Relaxed structures from a DFT study of F on Se's site in free-standing monolayer PdSe2 (pentagonal)

They can include metastable forms and reference structures, such as a clean host or a free molecule. Learned potentials proposed many of the starting structures, and made any amorphous part.

A slab (FPd24Se47, charge +2, net moment 1 μB), relaxed in r2SCAN+rVV10:
72
Lattice="16.9274 11.692 0 -16.9274 11.692 0 0 0 18" pbc="T T F"
Se -1.345 1.498 8.012
Se -14.081 10.078 8.236
Se -2.913 4.381 8.258
Se 14.154 10.186 8.335
Se 2.756 4.283 8.422
Se 4.395 7.222 8.447
Se 10.065 7.246 8.438
Se -6.868 7.252 8.425
Se -1.225 7.262 8.398
Se -8.48 10.159 8.416
Se -2.842 10.183 8.45
Se -12.601 13.054 8.404
Se -6.881 13.097 8.442
Se 10.07 13.081 8.432
Se -8.487 16.005 8.433
Se -2.812 16.04 8.441
Se 8.44 16.001 8.444
Se 4.464 18.873 8.376
Se 2.795 10.153 8.475
Se 8.455 10.152 8.461
Se -1.212 13.11 8.483
Se 4.422 13.068 8.469
Se 2.815 15.986 8.454
Se -1.177 19.002 8.454
Pd -0.694 3.6 8.931
Pd -14.783 12.292 8.949
Pd -3.448 6.572 9.147
Pd -11.89 9.431 9.1
Pd 13.563 12.424 9.075
Pd -0.531 21.194 9.071
Pd 4.962 3.586 9.185
Pd -9.077 6.542 9.196
Pd 2.168 6.512 9.194
Pd 7.84 6.532 9.196
Pd 5.018 9.449 9.216
Pd -6.263 9.482 9.191
Pd -0.626 9.472 9.202
Pd 10.696 9.479 9.172
Pd -9.114 12.386 9.154
Pd -3.443 12.416 9.2
Pd 2.202 12.384 9.241
Pd 7.858 12.38 9.213
Pd -6.261 15.329 9.188
Pd -0.603 15.345 9.221
Pd 5.034 15.294 9.22
Pd 10.673 15.318 9.161
Pd 2.238 18.235 9.167
Pd -3.404 18.283 9.181
F 0.238 23.149 9.362
Se 1.458 2.788 9.765
Se -4 2.958 9.817
Se 1.655 20.495 9.846
Se -0.061 5.788 9.858
Se 5.609 5.816 9.932
Se -5.654 5.856 9.922
Se -9.689 8.776 9.934
Se -11.341 11.663 9.88
Se 11.343 11.707 9.894
Se -9.726 14.602 9.913
Se -4.037 14.65 9.948
Se -5.626 17.562 9.93
Se -3.985 20.527 9.896
Se 1.581 8.745 9.968
Se -4.045 8.788 9.951
Se 7.24 8.754 9.956
Se -5.667 11.715 9.952
Se -0.021 11.695 9.983
Se 5.637 11.679 9.972
Se 1.608 14.626 9.988
Se 7.258 14.609 9.972
Se 5.635 17.534 9.952
Se 0.02 17.585 9.966

A slab (FPd24Se47, charge +1), relaxed in r2SCAN+rVV10:
72
Lattice="16.9274 11.692 0 -16.9274 11.692 0 0 0 18" pbc="T T F"
Se -14.1 10.166 8.088
Se -1.281 1.429 8.232
Se 14.012 10.146 8.242
Se 4.44 18.907 8.232
Se -2.842 4.274 8.31
Se -6.861 7.231 8.307
Se -1.207 7.226 8.324
Se -8.474 10.166 8.302
Se -2.818 10.166 8.31
Se -6.882 13.089 8.341
Se -1.214 13.105 8.345
Se -2.837 16.026 8.309
Se 2.806 16.02 8.342
Se 8.464 15.998 8.346
Se -1.22 18.978 8.296
Se 2.803 4.323 8.358
Se 4.406 7.242 8.393
Se 10.051 7.249 8.376
Se 2.806 10.162 8.394
Se 8.449 10.155 8.388
Se -12.549 13.08 8.363
Se 4.415 13.082 8.365
Se 10.066 13.082 8.354
Se -8.488 16.01 8.362
Pd -14.762 12.393 8.871
Pd -0.642 21.209 8.854
F 0.017 0.02 8.988
Pd -11.915 9.459 8.977
Pd 2.213 18.279 9.028
Pd -0.604 3.529 9.07
Pd 4.999 3.609 9.135
Pd -9.08 6.545 9.067
Pd -3.423 6.528 9.07
Pd 2.189 6.533 9.138
Pd 7.841 6.542 9.139
Pd -6.259 9.463 9.064
Pd -0.617 9.462 9.104
Pd 10.67 9.472 9.141
Pd -9.104 12.388 9.082
Pd -3.436 12.398 9.077
Pd 2.196 12.4 9.131
Pd 7.851 12.391 9.13
Pd 13.549 12.38 9.098
Pd -6.263 15.316 9.098
Pd 5.023 15.321 9.099
Pd 10.68 15.308 9.112
Pd -0.62 15.352 9.083
Pd -3.425 18.263 9.089
Pd 5.022 9.47 9.154
Se 1.569 20.567 9.642
Se 1.612 2.862 9.827
Se -0.032 5.803 9.844
Se -5.647 5.86 9.843
Se -9.715 8.776 9.796
Se -4.039 8.763 9.808
Se -11.319 11.655 9.828
Se -5.652 11.692 9.837
Se -4.039 14.629 9.835
Se 0.009 17.601 9.823
Se 5.622 17.564 9.814
Se -4.03 2.917 9.87
Se 5.627 5.838 9.891
Se 1.584 8.769 9.904
Se 7.238 8.773 9.912
Se -0.024 11.702 9.871
Se 5.633 11.707 9.893
Se 11.297 11.707 9.867
Se -9.7 14.607 9.87
Se 1.586 14.645 9.868
Se 7.237 14.628 9.869
Se -5.631 17.543 9.854
Se -4.025 20.485 9.865

A slab (FPd24Se47, charge +1, net moment 2 μB), relaxed in r2SCAN+rVV10:
72
Lattice="16.9274 11.692 0 -16.9274 11.692 0 0 0 18" pbc="T T F"
Se -1.292 18.836 7.753
Se 14.29 10.272 7.948
Se -2.893 15.907 7.893
Se 10.056 7.259 7.961
Se -12.547 13.126 8.048
Se -6.86 13.082 8.021
Se -8.477 16.027 7.984
Se -1.196 1.344 8.067
Se -6.867 7.218 8.144
Se 4.4 7.268 8.149
Se -8.479 10.149 8.05
Se -2.816 10.12 8.113
Se 8.473 10.182 8.117
Se -1.207 13.024 8.061
Se 10.055 13.1 8.125
Se 4.374 18.96 8.148
Se -2.764 4.282 8.225
Se 2.781 4.343 8.191
Se -1.192 7.199 8.204
Se 2.796 10.181 8.221
Se -14.137 10.264 8.154
Se 4.403 13.107 8.178
Se 8.45 16.02 8.159
Se 2.784 16.078 8.193
Pd -3.445 18.19 8.56
Pd 10.736 9.473 8.733
Pd 5.033 3.646 8.826
Pd 7.86 6.56 8.785
Pd -6.266 9.461 8.843
Pd -9.077 12.4 8.766
Pd -3.439 12.369 8.815
Pd 13.5 12.402 8.809
Pd -6.265 15.324 8.752
Pd -0.672 15.29 8.751
Pd 2.097 18.342 8.795
Pd -3.416 6.52 8.942
Pd -9.1 6.563 8.897
Pd -0.612 9.449 8.94
Pd -11.939 9.491 8.877
Pd 5.033 9.488 8.917
Pd 2.188 12.42 8.943
Pd 7.849 12.404 8.895
Pd 4.998 15.348 8.93
Pd 10.676 15.312 8.907
Pd -0.554 3.525 9.003
Pd 2.208 6.562 8.966
Pd -14.587 12.475 9.058
Pd -0.656 22.603 9.119
Se 1.278 20.619 9.342
Se -0.148 17.591 9.352
Se -3.903 20.458 9.358
Se -9.659 14.637 9.52
Se -4.058 14.619 9.517
Se -5.635 17.573 9.456
Se 5.666 5.86 9.603
Se -9.7 8.811 9.606
Se -4.056 8.769 9.635
Se 7.269 8.768 9.611
Se -11.289 11.741 9.552
Se -5.663 11.701 9.558
Se 11.312 11.668 9.56
Se 1.511 14.665 9.629
Se -4.04 2.899 9.674
Se -5.647 5.843 9.671
Se 0.007 5.81 9.734
Se 1.596 8.785 9.747
Se -0.037 11.702 9.666
Se 5.639 11.714 9.677
Se 7.224 14.631 9.657
Se 5.606 17.581 9.666
Se 1.693 2.978 9.81
F -16.123 11.789 10.247

A slab (FPd24Se47, charge +1, net moment 2 μB), relaxed in r2SCAN+rVV10:
72
Lattice="16.9274 11.692 0 -16.9274 11.692 0 0 0 18" pbc="T T F"
Se -1.367 1.506 8.002
Se -14.077 10.084 8.216
Se -2.908 4.38 8.267
Se 2.761 4.284 8.427
Se -6.869 7.254 8.419
Se -1.23 7.268 8.385
Se -8.478 10.157 8.397
Se -2.839 10.193 8.442
Se 14.155 10.202 8.354
Se -12.598 13.056 8.391
Se 10.066 13.085 8.447
Se -8.484 16.004 8.433
Se 8.442 15.997 8.427
Se 4.463 18.869 8.355
Se 4.391 7.22 8.461
Se 10.062 7.26 8.463
Se 2.8 10.15 8.493
Se 8.458 10.15 8.47
Se -6.879 13.105 8.452
Se -1.21 13.112 8.477
Se 4.421 13.059 8.472
Se -2.812 16.045 8.452
Se 2.82 15.984 8.455
Se -1.174 19.003 8.455
Pd -0.694 3.607 8.944
Pd -14.777 12.291 8.95
Pd -3.451 6.578 9.136
Pd -11.888 9.429 9.076
Pd -9.111 12.386 9.149
Pd 13.537 12.435 9.071
Pd -0.525 21.197 9.066
Pd 4.965 3.584 9.183
Pd -9.077 6.541 9.18
Pd 2.164 6.509 9.195
Pd 7.84 6.534 9.204
Pd 5.02 9.446 9.228
Pd -6.264 9.482 9.182
Pd -0.629 9.477 9.204
Pd 10.697 9.488 9.199
Pd -3.438 12.42 9.207
Pd 2.2 12.382 9.244
Pd 7.855 12.381 9.221
Pd -6.261 15.333 9.2
Pd -0.605 15.347 9.227
Pd 5.037 15.293 9.211
Pd 10.671 15.322 9.163
Pd 2.241 18.234 9.159
Pd -3.398 18.288 9.196
F 0.251 23.143 9.375
Se 1.455 2.785 9.758
Se -4.006 2.968 9.838
Se 1.662 20.496 9.827
Se -0.069 5.799 9.867
Se 5.615 5.809 9.935
Se -5.651 5.86 9.913
Se -9.691 8.775 9.921
Se -4.047 8.795 9.95
Se -11.337 11.657 9.867
Se -5.66 11.709 9.946
Se 11.333 11.718 9.926
Se -9.726 14.599 9.919
Se 5.636 17.533 9.94
Se -5.62 17.566 9.936
Se -3.983 20.533 9.906
Se 1.568 8.737 9.965
Se 7.241 8.756 9.982
Se -0.023 11.703 9.998
Se 5.638 11.674 9.982
Se 1.605 14.621 9.981
Se 7.258 14.615 9.973
Se -4.04 14.653 9.958
Se 0.029 17.588 9.971

A slab (FPd24Se47, net moment 1 μB), relaxed in r2SCAN+rVV10:
72
Lattice="16.9274 11.692 0 -16.9274 11.692 0 0 0 18" pbc="T T F"
Se -1.362 1.5 8.007
Se -14.088 10.084 8.238
Se -2.906 4.375 8.25
Se 2.758 4.283 8.429
Se -6.871 7.249 8.408
Se -1.232 7.266 8.378
Se 10.058 7.258 8.449
Se -8.477 10.161 8.399
Se -2.837 10.189 8.43
Se 14.163 10.191 8.358
Se -12.609 13.059 8.404
Se -6.882 13.101 8.438
Se 10.066 13.08 8.433
Se -8.484 16.008 8.431
Se -2.806 16.045 8.45
Se 8.445 16.001 8.431
Se 4.456 18.874 8.365
Se 4.386 7.223 8.456
Se 2.8 10.15 8.481
Se 8.462 10.157 8.467
Se -1.213 13.111 8.475
Se 4.418 13.065 8.471
Se 2.817 15.985 8.454
Se -1.174 19.004 8.477
Pd -0.694 3.605 8.939
Pd -14.783 12.293 8.976
Pd -3.45 6.573 9.125
Pd -11.892 9.432 9.087
Pd -9.112 12.387 9.149
Pd 13.539 12.428 9.064
Pd -0.526 21.195 9.097
Pd 4.962 3.586 9.189
Pd -9.077 6.542 9.181
Pd 2.162 6.512 9.196
Pd 7.838 6.535 9.199
Pd 5.018 9.449 9.224
Pd -6.264 9.48 9.174
Pd -0.63 9.475 9.194
Pd 10.697 9.487 9.193
Pd -3.44 12.417 9.198
Pd 2.2 12.383 9.242
Pd 7.857 12.383 9.219
Pd -6.262 15.331 9.191
Pd -0.603 15.344 9.228
Pd 5.034 15.296 9.214
Pd 10.671 15.32 9.157
Pd 2.241 18.233 9.175
Pd -3.4 18.286 9.199
F 0.249 23.143 9.419
Se 1.45 2.794 9.778
Se -4.007 2.962 9.825
Se -0.07 5.796 9.861
Se 5.615 5.815 9.936
Se -5.647 5.858 9.912
Se -9.693 8.776 9.918
Se -4.049 8.789 9.938
Se -11.335 11.661 9.874
Se -5.66 11.708 9.943
Se 11.336 11.718 9.927
Se -9.729 14.6 9.915
Se -4.044 14.649 9.949
Se 5.639 17.535 9.945
Se -5.623 17.565 9.934
Se -3.989 20.528 9.912
Se 1.66 20.493 9.86
Se 1.566 8.742 9.968
Se 7.237 8.758 9.972
Se -0.021 11.696 9.989
Se 5.641 11.678 9.98
Se 1.605 14.622 9.993
Se 7.253 14.615 9.969
Se 0.032 17.578 9.982

A slab (FPd24Se47, charge -1), relaxed in r2SCAN+rVV10:
72
Lattice="16.9274 11.692 0 -16.9274 11.692 0 0 0 18" pbc="T T F"
Se -1.427 1.494 7.934
Se -2.908 4.349 8.213
Se -1.221 7.261 8.318
Se -6.879 7.239 8.385
Se 10.052 7.28 8.432
Se -14.106 10.057 8.36
Se -8.492 10.154 8.353
Se -2.832 10.197 8.351
Se 14.278 10.282 8.437
Se -12.653 13.057 8.423
Se -6.891 13.113 8.359
Se -1.192 13.124 8.443
Se -8.489 16.023 8.397
Se -2.773 16.07 8.422
Se 4.45 18.868 8.445
Se 2.742 4.268 8.477
Se 4.382 7.226 8.492
Se 2.806 10.151 8.524
Se 8.461 10.174 8.526
Se 10.062 13.064 8.511
Se 2.825 15.979 8.521
Se 8.428 15.991 8.461
Se 4.425 13.062 8.558
Se -1.145 19.049 8.561
Pd -0.71 3.617 8.916
Pd -3.447 6.57 9.056
Pd -11.883 9.429 9.136
Pd -6.267 9.486 9.103
Pd -0.639 9.475 9.147
Pd -14.799 12.272 9.077
Pd -9.111 12.388 9.097
Pd -3.431 12.426 9.115
Pd 13.504 12.455 9.123
Pd -6.259 15.341 9.123
Pd 4.955 3.581 9.201
Pd -9.072 6.542 9.202
Pd 2.153 6.508 9.217
Pd 7.839 6.539 9.198
Pd 10.707 9.498 9.21
Pd -0.595 15.345 9.241
Pd 10.663 15.32 9.171
Pd -3.385 18.302 9.183
Pd 5.017 9.444 9.281
Pd 2.196 12.379 9.287
Pd 7.85 12.387 9.3
Pd 5.039 15.294 9.294
Pd 2.246 18.218 9.27
Pd -0.481 21.207 9.285
Se 1.386 2.779 9.79
Se -4.003 2.998 9.844
Se -0.092 5.799 9.837
Se -5.652 11.714 9.846
F 0.344 23.084 9.76
Se 5.622 5.805 9.948
Se -5.624 5.858 9.878
Se -9.664 8.787 9.923
Se -4.051 8.803 9.857
Se -11.323 11.672 9.865
Se -9.719 14.596 9.879
Se -4.043 14.652 9.875
Se -5.616 17.568 9.883
Se -3.967 20.546 9.884
Se 1.533 8.733 9.971
Se 7.241 8.747 10.01
Se -0.043 11.689 9.972
Se 11.34 11.708 10.011
Se 1.596 14.611 10.041
Se 7.264 14.624 10.039
Se 5.659 17.536 10.01
Se 0.024 17.565 10.044
Se 1.702 20.461 10.021
Se 5.638 11.667 10.066

A slab (FPd24Se47, charge -1, net moment 2 μB), relaxed in r2SCAN+rVV10:
72
Lattice="16.9274 11.692 0 -16.9274 11.692 0 0 0 18" pbc="T T F"
Se -1.353 1.493 7.987
Se -2.917 4.387 8.185
Se -14.1 10.065 8.23
Se -1.227 7.271 8.349
Se 14.175 10.208 8.317
Se 2.762 4.289 8.413
Se -6.875 7.264 8.381
Se 10.064 7.251 8.436
Se -8.473 10.166 8.403
Se -2.837 10.193 8.424
Se 8.459 10.16 8.447
Se -12.586 13.078 8.387
Se -6.863 13.109 8.422
Se 10.063 13.082 8.396
Se -8.479 16.011 8.436
Se 8.436 16.004 8.404
Se 4.439 18.88 8.392
Se 4.389 7.234 8.475
Se 2.798 10.152 8.491
Se -1.214 13.107 8.48
Se 4.415 13.067 8.491
Se -2.804 16.036 8.456
Se 2.817 15.977 8.472
Se -1.193 18.978 8.473
Pd -0.706 3.621 8.886
Pd -14.774 12.309 8.937
Pd 13.529 12.434 9.026
Pd -3.449 6.578 9.083
Pd -11.887 9.447 9.088
Pd -9.096 12.395 9.144
Pd 10.669 15.323 9.112
Pd -0.536 21.181 9.08
Pd 4.979 3.595 9.172
Pd -9.075 6.545 9.163
Pd 2.164 6.512 9.188
Pd 7.844 6.542 9.196
Pd -6.26 9.484 9.168
Pd -0.632 9.473 9.186
Pd 5.017 9.458 9.236
Pd 10.696 9.487 9.159
Pd -3.44 12.414 9.202
Pd 7.86 12.387 9.207
Pd -6.257 15.335 9.194
Pd -0.606 15.333 9.244
Pd 5.04 15.294 9.226
Pd 2.221 18.222 9.189
Pd -3.414 18.272 9.192
Pd 2.198 12.383 9.258
F 0.239 23.14 9.397
Se 1.423 2.795 9.735
Se -4.007 2.975 9.773
Se -0.072 5.79 9.831
Se -11.321 11.677 9.849
Se 5.628 5.822 9.943
Se -5.644 5.858 9.865
Se -9.686 8.776 9.919
Se -4.045 8.785 9.925
Se -5.662 11.712 9.94
Se 11.337 11.718 9.888
Se -9.722 14.609 9.922
Se 5.65 17.534 9.943
Se -3.988 20.532 9.863
Se 1.666 20.497 9.865
Se 1.561 8.737 9.968
Se 7.244 8.764 9.963
Se -0.027 11.689 9.992
Se 5.652 11.684 9.986
Se -4.045 14.645 9.959
Se 1.604 14.62 10.013
Se 7.266 14.621 9.962
Se -5.638 17.568 9.951
Se 0.012 17.569 9.987

A slab (FPd24Se47, charge -2, net moment 1 μB), relaxed in r2SCAN+rVV10:
72
Lattice="16.9274 11.692 0 -16.9274 11.692 0 0 0 18" pbc="T T F"
Se -1.443 1.495 7.886
Se -2.931 4.365 8.169
Se -1.231 7.272 8.296
Se -6.88 7.257 8.434
Se -14.119 10.031 8.409
Se -8.485 10.158 8.444
Se -2.845 10.203 8.391
Se 14.292 10.281 8.449
Se -6.867 13.118 8.422
Se 2.746 4.265 8.463
Se 4.381 7.236 8.511
Se 10.071 7.274 8.465
Se 2.801 10.152 8.535
Se 8.469 10.174 8.533
Se -12.643 13.058 8.47
Se -1.2 13.123 8.487
Se 10.063 13.071 8.507
Se -8.479 16.019 8.455
Se 8.424 16 8.494
Se -2.779 16.063 8.488
Se 4.436 18.868 8.542
Se 4.422 13.069 8.6
Se 2.823 15.973 8.59
Se -1.153 19.029 8.621
Pd -0.73 3.623 8.854
Pd -3.447 6.575 9.056
Pd -14.804 12.273 9.088
Pd 13.502 12.459 9.103
Pd 4.965 3.583 9.215
Pd 2.15 6.504 9.203
Pd 7.85 6.545 9.224
Pd -11.881 9.434 9.208
Pd -6.259 9.49 9.18
Pd -0.648 9.473 9.158
Pd 10.714 9.501 9.222
Pd -9.096 12.397 9.167
Pd -3.432 12.426 9.179
Pd -6.248 15.344 9.193
Pd 10.666 15.324 9.174
Pd -3.393 18.295 9.239
Pd -9.069 6.544 9.257
Pd 5.014 9.452 9.294
Pd 2.193 12.375 9.321
Pd 7.858 12.387 9.314
Pd -0.603 15.335 9.304
Pd 5.046 15.288 9.349
Pd -0.488 21.193 9.332
Pd 2.228 18.204 9.351
Se 1.353 2.785 9.749
Se -3.993 3.005 9.816
Se -0.1 5.785 9.795
F 0.319 23.075 9.794
Se -5.614 5.855 9.895
Se -4.036 8.797 9.907
Se -11.313 11.682 9.904
Se -5.648 11.718 9.926
Se -9.719 14.613 9.942
Se -3.965 20.554 9.903
Se 5.631 5.813 9.956
Se 1.53 8.723 9.97
Se -9.66 8.785 10.004
Se 7.244 8.755 10.018
Se -0.048 11.676 10.001
Se 11.349 11.716 10.006
Se -4.039 14.65 9.955
Se -5.625 17.575 9.956
Se 5.65 11.666 10.082
Se 1.592 14.601 10.1
Se 7.277 14.621 10.072
Se 5.672 17.524 10.07
Se 0.003 17.551 10.114
Se 1.702 20.463 10.084

A slab (FPd24Se47, charge -2, net moment 1 μB), relaxed in r2SCAN+rVV10:
72
Lattice="16.9274 11.692 0 -16.9274 11.692 0 0 0 18" pbc="T T F"
Se -1.299 18.79 7.515
Se 10.052 7.226 7.833
Se -2.828 15.925 7.794
Se 14.485 10.257 7.92
Se -6.865 13.05 7.923
Se -8.486 16.02 7.902
Se 8.465 10.2 7.977
Se -1.211 13.018 8.028
Se -1.088 1.382 8.123
Se -8.483 10.124 8.052
Se -2.804 10.106 8.127
Se -12.601 13.12 8.087
Se 10.079 13.095 8.051
Se 8.461 16.021 8.128
Se -2.737 4.286 8.241
Se -6.857 7.206 8.157
Se 4.365 7.26 8.151
Se -14.162 10.242 8.234
Se 2.776 10.185 8.231
Se 4.371 13.124 8.151
Se 2.779 16.084 8.155
Se 4.336 19.006 8.162
Se 2.734 4.334 8.288
Se -1.177 7.206 8.276
Pd -3.46 18.173 8.417
Pd 10.73 9.455 8.558
Pd -6.267 15.304 8.632
Pd 7.855 6.558 8.686
Pd -9.08 12.385 8.715
Pd 13.577 12.379 8.734
Pd -0.641 15.297 8.686
Pd 5.006 3.643 8.83
Pd -6.265 9.458 8.842
Pd -3.448 12.358 8.76
Pd 7.86 12.404 8.807
Pd 2.073 18.349 8.784
Pd -9.094 6.554 8.889
Pd -11.938 9.506 8.928
Pd 5.026 9.485 8.864
Pd 2.169 12.432 8.939
Pd 10.687 15.294 8.866
Pd 4.997 15.353 8.889
Pd -3.411 6.514 8.965
Pd 2.198 6.573 9.044
Pd -0.611 9.463 8.985
Pd -0.559 3.584 9.083
Se -3.907 20.438 9.148
Pd -0.476 22.582 9.128
Pd -14.588 12.45 9.176
Se -5.637 17.549 9.339
Se -0.207 17.627 9.252
Se 11.379 11.614 9.42
Se -9.666 14.625 9.438
Se -4.051 14.624 9.391
Se 7.286 8.779 9.486
Se -5.673 11.715 9.508
Se 1.277 20.601 9.499
Se -4.035 2.854 9.627
Se 5.682 5.861 9.565
Se -9.693 8.793 9.62
Se -4.065 8.766 9.649
Se 5.658 11.712 9.6
Se -11.277 11.756 9.56
Se 7.228 14.622 9.608
Se 1.519 14.684 9.624
Se 5.596 17.581 9.625
Se -5.634 5.807 9.671
Se -0.056 11.731 9.671
Se 0.004 5.849 9.848
Se 1.597 8.807 9.792
Se 1.651 2.96 9.911
F -16.009 11.76 10.485

A slab (FPd24Se47, charge +1), relaxed in HSE06:
72
Lattice="17.0428 11.6918 0 -17.0428 11.6918 0 0 0 17" pbc="T T F"
Se -14.19 10.172 7.617
Se -1.288 1.436 7.733
Se 14.097 10.116 7.73
Se 4.461 18.902 7.747
Se -2.824 4.259 7.828
Se -6.915 7.223 7.82
Se -1.221 7.221 7.846
Se -8.519 10.161 7.828
Se -2.826 10.154 7.836
Se -2.856 16.005 7.823
Se -1.24 18.954 7.789
Se 2.851 4.331 7.86
Se 4.437 7.241 7.906
Se 10.111 7.236 7.888
Se 8.515 10.146 7.895
Se 2.841 10.16 7.91
Se -12.63 13.075 7.877
Se -6.934 13.076 7.871
Se -1.233 13.092 7.864
Se 4.44 13.075 7.88
Se 10.125 13.072 7.853
Se -8.531 16 7.884
Se 2.838 16.013 7.852
Se 8.535 15.991 7.851
Pd -0.668 21.187 8.338
F -0.064 0.119 8.435
Pd -14.847 12.408 8.388
Pd -11.996 9.456 8.474
Pd 2.227 18.273 8.513
Pd -0.586 3.553 8.575
Pd 5.047 3.613 8.625
Pd -9.139 6.54 8.556
Pd -3.444 6.519 8.555
Pd 2.215 6.54 8.629
Pd 7.897 6.537 8.634
Pd -6.299 9.454 8.565
Pd -0.615 9.46 8.605
Pd 5.062 9.47 8.649
Pd 10.74 9.463 8.626
Pd -9.162 12.384 8.589
Pd -3.458 12.388 8.582
Pd 2.215 12.399 8.625
Pd 7.907 12.386 8.616
Pd 13.627 12.361 8.562
Pd -6.303 15.307 8.602
Pd -0.627 15.343 8.571
Pd 5.06 15.317 8.588
Pd 10.757 15.3 8.588
Pd -3.453 18.248 8.573
Se 1.557 20.556 9.107
Se -4.062 2.899 9.324
Se 1.642 2.895 9.302
Se -0.01 5.815 9.328
Se -5.673 5.851 9.304
Se -9.791 8.772 9.268
Se -4.074 8.751 9.285
Se -11.385 11.655 9.306
Se -5.677 11.683 9.322
Se -0.009 11.702 9.347
Se 11.386 11.703 9.323
Se -4.075 14.622 9.318
Se 1.587 14.647 9.333
Se 7.282 14.627 9.331
Se -5.66 17.539 9.328
Se 0.015 17.597 9.279
Se 5.674 17.561 9.281
Se -4.07 20.473 9.328
Se 5.677 5.841 9.365
Se 1.595 8.774 9.377
Se 7.284 8.773 9.383
Se 5.685 11.709 9.366
Se -9.769 14.61 9.353

A slab (FPd24Se47, net moment 1 μB), relaxed in HSE06:
72
Lattice="17.0428 11.6918 0 -17.0428 11.6918 0 0 0 17" pbc="T T F"
Se -1.406 1.525 7.503
Se -2.909 4.374 7.774
Se -14.161 10.079 7.789
Se 2.798 4.284 7.941
Se -6.93 7.249 7.945
Se -1.248 7.267 7.911
Se -8.525 10.159 7.949
Se 14.263 10.181 7.877
Se -12.691 13.052 7.938
Se 4.48 18.872 7.922
Se 4.415 7.225 7.985
Se 10.118 7.252 7.98
Se -2.845 10.189 7.977
Se 2.833 10.151 8.021
Se 8.526 10.153 7.998
Se -6.936 13.097 7.985
Se -1.231 13.108 8.025
Se 4.441 13.062 8.024
Se 10.119 13.075 7.96
Se -8.529 16.002 7.967
Se -2.818 16.038 8
Se 2.851 15.979 8.004
Se 8.506 15.998 7.97
Se -1.193 18.998 8.019
Pd -0.694 3.614 8.44
Pd -14.872 12.29 8.497
Pd -3.472 6.574 8.632
Pd -11.966 9.431 8.62
Pd 13.616 12.428 8.551
Pd -0.529 21.196 8.61
Pd 5.003 3.589 8.696
Pd -9.137 6.542 8.706
Pd 2.185 6.514 8.695
Pd 7.894 6.535 8.709
Pd -6.305 9.479 8.695
Pd -0.63 9.476 8.712
Pd 5.056 9.45 8.742
Pd 10.767 9.486 8.698
Pd -9.171 12.389 8.674
Pd -3.463 12.417 8.727
Pd 7.91 12.382 8.736
Pd -6.303 15.331 8.713
Pd 5.072 15.295 8.745
Pd 10.741 15.318 8.657
Pd 2.256 18.23 8.697
Pd -3.426 18.285 8.719
Pd 2.217 12.383 8.767
Pd -0.608 15.343 8.753
F 0.267 23.142 8.875
Se 1.467 2.81 9.25
Se -4.049 2.962 9.296
Se -0.05 5.802 9.342
Se 5.665 5.82 9.423
Se -5.674 5.857 9.392
Se -9.762 8.778 9.429
Se -4.086 8.789 9.433
Se -11.4 11.668 9.376
Se -5.688 11.709 9.445
Se 11.418 11.719 9.409
Se -9.8 14.609 9.412
Se -5.654 17.57 9.429
Se -4.027 20.533 9.397
Se 1.659 20.488 9.358
Se 1.573 8.744 9.455
Se 7.282 8.761 9.463
Se -0.008 11.698 9.49
Se 5.692 11.679 9.485
Se 1.606 14.625 9.497
Se 7.298 14.616 9.471
Se -4.082 14.652 9.457
Se 5.692 17.536 9.455
Se 0.04 17.582 9.479

A slab (FPd24Se47, net moment 1 μB), relaxed in HSE06:
72
Lattice="17.0428 11.6918 0 -17.0428 11.6918 0 0 0 17" pbc="T T F"
Se -1.405 1.527 7.531
Se -2.909 4.373 7.777
Se -14.168 10.093 7.805
Se -6.936 7.257 7.917
Se -1.251 7.265 7.904
Se -8.536 10.17 7.944
Se -2.853 10.191 7.943
Se 14.256 10.188 7.892
Se 10.118 13.076 7.944
Se 2.845 15.989 7.948
Se 8.504 16.004 7.93
Se 4.473 18.887 7.896
Se 2.792 4.283 7.983
Se 4.41 7.22 8.002
Se 10.108 7.254 7.996
Se 2.83 10.147 7.991
Se 8.522 10.152 7.994
Se -12.699 13.06 7.978
Se -6.95 13.106 7.987
Se -1.242 13.113 7.976
Se 4.437 13.065 7.971
Se -8.543 16.007 7.996
Se -2.833 16.048 7.975
Se -1.205 19.009 8.006
Pd -0.698 3.618 8.466
Pd -14.881 12.297 8.533
Pd -3.478 6.577 8.617
Pd -11.972 9.437 8.623
Pd 13.609 12.434 8.563
Pd 10.734 15.324 8.636
Pd -0.535 21.2 8.617
Pd 4.998 3.594 8.739
Pd -9.143 6.546 8.673
Pd 2.176 6.519 8.711
Pd 7.885 6.541 8.735
Pd -6.313 9.486 8.674
Pd -0.638 9.483 8.683
Pd 5.049 9.455 8.73
Pd 10.76 9.49 8.706
Pd -9.179 12.394 8.692
Pd -3.469 12.421 8.693
Pd 2.212 12.387 8.714
Pd 7.903 12.387 8.708
Pd -6.31 15.335 8.719
Pd -0.617 15.347 8.707
Pd 5.064 15.3 8.692
Pd 2.251 18.234 8.666
Pd -3.434 18.291 8.715
F 0.261 23.144 8.909
Se 1.457 2.816 9.294
Se -4.063 2.97 9.298
Se -0.061 5.814 9.356
Se -5.685 5.865 9.368
Se -9.765 8.775 9.416
Se -4.091 8.796 9.406
Se 1.564 8.759 9.44
Se -11.404 11.666 9.402
Se -5.688 11.712 9.43
Se -0.014 11.71 9.443
Se 5.681 11.692 9.449
Se 11.406 11.727 9.408
Se -9.804 14.611 9.447
Se 1.601 14.629 9.436
Se 7.287 14.624 9.427
Se -4.082 14.653 9.436
Se 5.686 17.536 9.414
Se -5.657 17.572 9.438
Se 0.036 17.579 9.446
Se -4.035 20.536 9.408
Se 1.653 20.482 9.357
Se 5.657 5.828 9.457
Se 7.272 8.774 9.469
